Relaxed surfaces of PtTa3W5 (P4/nmm)

Miller indices refer to the conventional cell with roughly a = 3.2 Å, c = 28.4 Å. A slab's termination, or an adsorbate's site, needn't be the most stable one. Unless it was free, the lattice is the bulk crystal's, which may come from another functional.

A (001) slab (2 Pt, 6 Ta and 10 W atoms), relaxed in r2SCAN:
18
Lattice="3.2192 0 0 0 3.2192 0 0 0 41.7648" pbc="T T F"
Pt 2.414 2.414 7.442
Ta 0.805 0.805 8.837
W 2.414 2.414 10.496
W 0.805 0.805 12.016
Ta 2.414 2.414 13.678
W 0.805 0.805 15.305
W 2.414 2.414 16.837
Ta 0.805 0.805 18.479
W 2.414 2.414 20.116
W 0.805 0.805 21.648
Ta 2.414 2.414 23.286
W 0.805 0.805 24.928
W 2.414 2.414 26.46
Ta 0.805 0.805 28.086
W 2.414 2.414 29.748
W 0.805 0.805 31.269
Ta 2.414 2.414 32.928
Pt 0.805 0.805 34.323

A (001) slab with H2O added as an adsorbate (2 H, 1 O, 8 Pt, 24 Ta and 40 W atoms), relaxed in r2SCAN with the first 36 atoms held:
75
Lattice="6.4384 0 0 0 6.4384 0 0 0 41.7648" pbc="T T F"
Pt 2.414 2.414 6.192
Pt 5.634 2.414 6.192
Pt 2.414 5.634 6.192
Pt 5.634 5.634 6.192
Ta 0.805 0.805 7.587
Ta 4.024 0.805 7.587
Ta 0.805 4.024 7.587
Ta 4.024 4.024 7.587
W 2.414 2.414 9.246
W 5.634 2.414 9.246
W 2.414 5.634 9.246
W 5.634 5.634 9.246
W 0.805 0.805 10.766
W 4.024 0.805 10.766
W 0.805 4.024 10.766
W 4.024 4.024 10.766
Ta 2.414 2.414 12.428
Ta 5.634 2.414 12.428
Ta 2.414 5.634 12.428
Ta 5.634 5.634 12.428
W 0.805 0.805 14.055
W 4.024 0.805 14.055
W 0.805 4.024 14.055
W 4.024 4.024 14.055
W 2.414 2.414 15.587
W 5.634 2.414 15.587
W 2.414 5.634 15.587
W 5.634 5.634 15.587
Ta 0.805 0.805 17.229
Ta 4.024 0.805 17.229
Ta 0.805 4.024 17.229
Ta 4.024 4.024 17.229
W 2.414 2.414 18.866
W 5.634 2.414 18.866
W 2.414 5.634 18.866
W 5.634 5.634 18.866
W 0.805 0.805 20.397
W 4.024 0.805 20.397
W 0.805 4.024 20.397
W 4.024 4.024 20.397
Ta 2.414 2.414 22.036
Ta 5.633 2.414 22.036
Ta 2.414 5.634 22.036
Ta 5.633 5.634 22.036
W 0.805 0.805 23.682
W 4.024 0.805 23.681
W 0.805 4.024 23.681
W 4.024 4.024 23.681
W 2.414 2.414 25.211
W 5.634 2.414 25.211
W 2.414 5.634 25.211
W 5.634 5.634 25.211
Ta 0.805 0.804 26.841
Ta 4.024 0.804 26.839
Ta 0.806 4.023 26.838
Ta 4.024 4.023 26.836
W 2.413 2.412 28.5
W 5.636 2.412 28.501
W 2.413 5.635 28.5
W 5.635 5.635 28.5
W 0.804 0.805 30.044
W 4.025 0.805 30.013
W 0.804 4.023 30.013
W 4.024 4.023 30.013
Ta 2.427 2.423 31.676
Ta 5.625 2.422 31.682
Ta 2.424 5.623 31.671
Ta 5.625 5.621 31.676
Pt 0.8 0.81 33.077
Pt 4.025 0.79 33.059
Pt 0.816 4.021 33.06
Pt 4.018 4.033 33.073
O 1.164 0.41 35.329
H 2.13 0.497 35.38
H 0.999 5.893 35.382

A (001) slab with H2O added as an adsorbate (2 H, 1 O, 8 Pt, 24 Ta and 40 W atoms), relaxed in r2SCAN with the first 36 atoms held:
75
Lattice="6.4384 0 0 0 6.4384 0 0 0 41.7648" pbc="T T F"
Pt 2.414 2.414 6.192
Pt 5.634 2.414 6.192
Pt 2.414 5.634 6.192
Pt 5.634 5.634 6.192
Ta 0.805 0.805 7.587
Ta 4.024 0.805 7.587
Ta 0.805 4.024 7.587
Ta 4.024 4.024 7.587
W 2.414 2.414 9.246
W 5.634 2.414 9.246
W 2.414 5.634 9.246
W 5.634 5.634 9.246
W 0.805 0.805 10.766
W 4.024 0.805 10.766
W 0.805 4.024 10.766
W 4.024 4.024 10.766
Ta 2.414 2.414 12.428
Ta 5.634 2.414 12.428
Ta 2.414 5.634 12.428
Ta 5.634 5.634 12.428
W 0.805 0.805 14.055
W 4.024 0.805 14.055
W 0.805 4.024 14.055
W 4.024 4.024 14.055
W 2.414 2.414 15.587
W 5.634 2.414 15.587
W 2.414 5.634 15.587
W 5.634 5.634 15.587
Ta 0.805 0.805 17.229
Ta 4.024 0.805 17.229
Ta 0.805 4.024 17.229
Ta 4.024 4.024 17.229
W 2.414 2.414 18.866
W 5.634 2.414 18.866
W 2.414 5.634 18.866
W 5.634 5.634 18.866
W 0.805 0.805 20.397
W 4.024 0.805 20.397
W 0.805 4.024 20.397
W 4.024 4.024 20.397
Ta 2.414 2.414 22.036
Ta 5.633 2.414 22.036
Ta 2.414 5.634 22.036
Ta 5.633 5.634 22.036
W 0.804 0.805 23.681
W 4.023 0.805 23.681
W 0.804 4.024 23.681
W 4.023 4.024 23.681
W 2.413 2.414 25.211
W 5.632 2.414 25.21
W 2.413 5.634 25.211
W 5.632 5.634 25.211
Ta 0.803 0.805 26.837
Ta 4.022 0.804 26.838
Ta 0.803 4.024 26.837
Ta 4.022 4.024 26.838
W 2.414 2.414 28.499
W 5.63 2.414 28.5
W 2.415 5.634 28.499
W 5.629 5.634 28.499
W 0.802 0.804 30.013
W 4.022 0.805 30.023
W 0.802 4.025 30.013
W 4.022 4.024 30.023
Ta 2.407 2.414 31.667
Ta 5.637 2.414 31.672
Ta 2.398 5.634 31.681
Ta 5.64 5.634 31.685
Pt 0.806 0.816 33.07
Pt 4.02 0.771 33.071
Pt 0.806 4.013 33.07
Pt 4.02 4.058 33.071
H 2.706 1.659 35.399
H 2.706 3.17 35.399
O 3.305 2.414 35.491

A (001) slab with NH3 added as an adsorbate (3 H, 1 N, 8 Pt, 24 Ta and 40 W atoms), relaxed in r2SCAN with the first 36 atoms held:
76
Lattice="6.4384 0 0 0 6.4384 0 0 0 41.7648" pbc="T T F"
Pt 2.414 2.414 6.192
Pt 5.634 2.414 6.192
Pt 2.414 5.634 6.192
Pt 5.634 5.634 6.192
Ta 0.805 0.805 7.587
Ta 4.024 0.805 7.587
Ta 0.805 4.024 7.587
Ta 4.024 4.024 7.587
W 2.414 2.414 9.246
W 5.634 2.414 9.246
W 2.414 5.634 9.246
W 5.634 5.634 9.246
W 0.805 0.805 10.766
W 4.024 0.805 10.766
W 0.805 4.024 10.766
W 4.024 4.024 10.766
Ta 2.414 2.414 12.428
Ta 5.634 2.414 12.428
Ta 2.414 5.634 12.428
Ta 5.634 5.634 12.428
W 0.805 0.805 14.055
W 4.024 0.805 14.055
W 0.805 4.024 14.055
W 4.024 4.024 14.055
W 2.414 2.414 15.587
W 5.634 2.414 15.587
W 2.414 5.634 15.587
W 5.634 5.634 15.587
Ta 0.805 0.805 17.229
Ta 4.024 0.805 17.229
Ta 0.805 4.024 17.229
Ta 4.024 4.024 17.229
W 2.414 2.414 18.866
W 5.634 2.414 18.866
W 2.414 5.634 18.866
W 5.634 5.634 18.866
W 0.805 0.804 20.397
W 4.024 0.804 20.397
W 0.805 4.023 20.397
W 4.024 4.023 20.396
Ta 2.415 2.413 22.036
Ta 5.634 2.413 22.036
Ta 2.415 5.632 22.036
Ta 5.634 5.632 22.036
W 0.806 0.803 23.682
W 4.025 0.803 23.681
W 0.806 4.022 23.681
W 4.025 4.022 23.681
W 2.415 2.412 25.211
W 5.635 2.412 25.211
W 2.415 5.631 25.211
W 5.635 5.631 25.211
Ta 0.806 0.802 26.842
Ta 4.025 0.802 26.839
Ta 0.806 4.021 26.839
Ta 4.025 4.021 26.835
W 2.415 2.41 28.501
W 5.636 2.41 28.501
W 2.415 5.631 28.5
W 5.636 5.631 28.5
W 0.805 0.801 30.047
W 4.026 0.801 30.012
W 0.806 4.02 30.012
W 4.026 4.02 30.015
Ta 2.425 2.419 31.678
Ta 5.626 2.42 31.68
Ta 2.425 5.621 31.678
Ta 5.626 5.62 31.68
Pt 0.806 0.801 33.088
Pt 4.028 0.801 33.055
Pt 0.812 4.02 33.055
Pt 4.02 4.02 33.076
N 0.844 0.804 35.272
H 6.332 0.785 35.625
H 1.312 1.644 35.595
H 1.347 6.424 35.598

A (001) slab with NH3 added as an adsorbate (3 H, 1 N, 8 Pt, 24 Ta and 40 W atoms), relaxed in r2SCAN with the first 36 atoms held:
76
Lattice="6.4384 0 0 0 6.4384 0 0 0 41.7648" pbc="T T F"
Pt 2.414 2.414 6.192
Pt 5.634 2.414 6.192
Pt 2.414 5.634 6.192
Pt 5.634 5.634 6.192
Ta 0.805 0.805 7.587
Ta 4.024 0.805 7.587
Ta 0.805 4.024 7.587
Ta 4.024 4.024 7.587
W 2.414 2.414 9.246
W 5.634 2.414 9.246
W 2.414 5.634 9.246
W 5.634 5.634 9.246
W 0.805 0.805 10.766
W 4.024 0.805 10.766
W 0.805 4.024 10.766
W 4.024 4.024 10.766
Ta 2.414 2.414 12.428
Ta 5.634 2.414 12.428
Ta 2.414 5.634 12.428
Ta 5.634 5.634 12.428
W 0.805 0.805 14.055
W 4.024 0.805 14.055
W 0.805 4.024 14.055
W 4.024 4.024 14.055
W 2.414 2.414 15.587
W 5.634 2.414 15.587
W 2.414 5.634 15.587
W 5.634 5.634 15.587
Ta 0.805 0.805 17.229
Ta 4.024 0.805 17.229
Ta 0.805 4.024 17.229
Ta 4.024 4.024 17.229
W 2.414 2.414 18.866
W 5.634 2.414 18.866
W 2.414 5.634 18.866
W 5.634 5.634 18.866
W 0.804 0.805 20.397
W 4.024 0.805 20.397
W 0.804 4.024 20.397
W 4.024 4.024 20.397
Ta 2.413 2.414 22.036
Ta 5.632 2.414 22.036
Ta 2.413 5.634 22.036
Ta 5.633 5.634 22.036
W 0.803 0.805 23.681
W 4.022 0.805 23.682
W 0.803 4.024 23.681
W 4.022 4.024 23.682
W 2.412 2.414 25.211
W 5.631 2.414 25.21
W 2.412 5.634 25.211
W 5.631 5.634 25.212
Ta 0.802 0.805 26.838
Ta 4.021 0.804 26.839
Ta 0.802 4.024 26.838
Ta 4.021 4.025 26.839
W 2.413 2.414 28.499
W 5.628 2.414 28.499
W 2.413 5.634 28.502
W 5.627 5.634 28.503
W 0.801 0.8 30.012
W 4.02 0.804 30.026
W 0.801 4.028 30.012
W 4.02 4.025 30.026
Ta 2.393 2.414 31.657
Ta 5.646 2.414 31.656
Ta 2.403 5.634 31.702
Ta 5.637 5.634 31.702
Pt 0.8 0.825 33.077
Pt 4.019 0.805 33.071
Pt 0.8 4.003 33.077
Pt 4.019 4.023 33.071
N 4.119 2.414 35.286
H 5.099 2.414 35.543
H 3.664 1.593 35.671
H 3.664 3.236 35.671
